Relaxed structures: AlP0.25Sb0.75/Hg0.4375Zn0.125Mg0.4375S0.75Te0.25 on InP(110)

Each layer is strained to the substrate's lattice, and an alloy is one quasirandom cell.

Bulk Hg0.4375Zn0.125Mg0.4375S0.75Te0.25, strained in its (110) plane (7 Hg, 7 Mg, 12 S, 4 Te and 2 Zn atoms), relaxed in r2SCAN+rVV10:
32
Lattice="8.3226 0 0 0 11.77 0 0 0 8.3571" pbc="T T T"
S 1.954 10.173 0.939
Hg 8.306 0.063 0.975
Te 6.393 4.374 1.036
Hg 4.036 5.831 0.95
S 1.906 4.429 1.129
Mg 0.176 6.195 1.051
S 6.3 10.211 1.058
Hg 4.094 11.564 1.124
S 0.012 1.307 3.202
Hg 6.161 2.714 3.233
Hg 2.036 2.874 3.205
Te 4.282 7.378 3.232
S 8.255 7.393 3.184
Hg 2.023 8.901 3.237
Mg 6.469 9.043 3.182
S 4.069 1.228 3.298
S 1.965 4.509 5.202
S 6.35 4.459 5.231
Mg 8.318 6.015 5.223
S 6.237 10.398 5.226
Zn 4.12 11.551 5.163
Mg 0.003 11.744 5.228
Mg 4.164 5.538 5.26
S 2.054 10.391 5.354
Mg 6.478 2.941 7.088
Te 4.207 1.402 7.216
S 8.318 1.412 7.183
Te 4.081 7.528 7.152
Hg 1.995 3.05 7.344
S 0.062 7.496 7.265
Zn 1.92 8.978 7.256
Mg 6.417 8.999 7.287

A superlattice of the two layers (32 Al, 14 Hg, 14 Mg, 8 P, 24 S, 24 Sb, 8 Te and 4 Zn atoms), relaxed in r2SCAN:
128
Lattice="8.3226 0 0 0 11.77 0 0 0 33.8271" pbc="T T T"
Al 0.082 6.066 0.929
Sb 6.284 4.493 1.021
Sb 6.301 10.416 0.951
Al 4.008 11.685 1.023
Al 0.115 0.172 1.101
P 1.989 10.447 1.098
P 1.968 4.629 1.217
Al 4.014 5.849 1.185
Sb 4.101 1.599 3.049
P 0.08 1.567 3.087
Al 6.421 2.925 3.133
Al 1.916 3.098 3.067
Sb 0.062 7.572 3.097
Al 6.239 9.025 3.145
Sb 4.07 7.59 3.151
Al 2.047 9.274 3.204
Al 0.157 0.218 5.115
Al 3.96 0.129 5.247
Sb 2.059 4.497 5.319
Sb 6.251 4.508 5.263
Al 0.017 6.088 5.259
Al 4.13 6.074 5.272
P 2.032 10.518 5.288
Sb 6.243 10.534 5.301
Sb 0.063 1.571 7.422
Sb 4.064 1.587 7.448
Al 6.235 3.042 7.443
Sb 0.066 7.549 7.445
Sb 4.066 7.564 7.449
Al 2.037 9.286 7.43
Al 6.248 9.025 7.488
Al 2.05 3.241 7.64
Al 3.986 0.053 9.573
P 2.036 4.537 9.645
Sb 6.246 4.536 9.605
Al 3.972 5.938 9.555
Al 0.148 5.982 9.577
P 2.029 10.491 9.587
Al 0.146 0.185 9.673
Sb 6.26 10.505 9.659
P 0.097 1.6 11.621
Al 1.948 3.126 11.612
Sb 4.055 7.558 11.611
Sb 4.1 1.598 11.687
Al 6.409 2.91 11.69
Sb 0.074 7.539 11.709
Al 2.055 9.253 11.685
Al 6.231 8.968 11.775
Al 0.161 0.204 13.581
Al 4.135 6.05 13.727
Al 3.966 0.059 13.818
Sb 6.277 4.536 13.798
P 2.012 10.489 13.784
Sb 2.039 4.514 13.909
Al 0.014 6.151 13.929
Sb 6.274 10.509 13.938
Sb 4.139 7.715 15.747
Sb 0.06 1.585 15.833
Al 6.247 3.029 15.949
Al 1.979 9.198 15.908
Sb 4.085 1.597 15.959
Al 2.051 3.196 16.23
Sb 0.048 7.47 16.182
Al 6.33 9.073 16.213
Hg 4.002 5.991 17.77
S 2.055 10.118 18.029
Hg 8.314 11.767 17.975
Hg 4.132 11.735 18.07
Te 6.268 4.285 18.229
S 6.246 10.118 18.237
S 2.044 4.225 18.257
Mg 0.233 5.871 18.448
Te 4.262 7.15 20.315
Mg 6.426 8.831 20.318
S 8.321 1.086 20.367
Hg 6.178 2.504 20.377
Hg 2.046 2.593 20.401
S 8.253 7.226 20.448
Hg 2.047 8.723 20.352
S 4.093 1.028 20.476
S 1.962 4.324 22.327
Zn 4.123 11.347 22.322
S 6.345 4.269 22.39
Mg 4.16 5.36 22.39
S 6.243 10.192 22.364
Mg 0.004 11.549 22.41
Mg 8.306 5.809 22.455
S 2.052 10.192 22.506
Mg 6.489 2.74 24.246
Te 4.09 7.323 24.315
S 0.007 1.215 24.377
Te 4.212 1.216 24.363
Zn 1.93 8.792 24.431
Mg 6.427 8.802 24.417
Hg 2.004 2.879 24.487
S 0.072 7.303 24.467
Te 6.42 4.191 26.549
Hg 4.073 5.673 26.522
S 1.969 9.972 26.489
S 6.315 10.029 26.528
S 1.938 4.248 26.644
Mg 0.21 6.006 26.6
Hg 4.103 11.38 26.624
Hg 0.009 11.652 26.556
Mg 6.481 8.871 28.637
Hg 6.19 2.534 28.749
Hg 2.051 2.676 28.72
S 8.254 7.207 28.727
S 4.091 1.04 28.787
S 0.03 1.102 28.81
Te 4.297 7.215 28.819
Hg 2.017 8.719 28.822
S 1.997 4.31 30.699
Mg 0.022 5.754 30.71
S 6.256 10.232 30.668
Zn 4.121 11.377 30.654
S 6.361 4.251 30.768
Mg 4.177 5.356 30.831
Mg 0.026 11.589 30.889
S 2.062 10.207 30.951
Te 4.151 1.329 32.636
Mg 6.409 8.724 32.618
Mg 6.496 2.8 32.702
S 0.133 7.296 32.767
Te 4.017 7.299 32.827
S 0.094 1.305 32.9
Zn 1.941 8.987 33.019
Hg 2.057 3.166 33.075
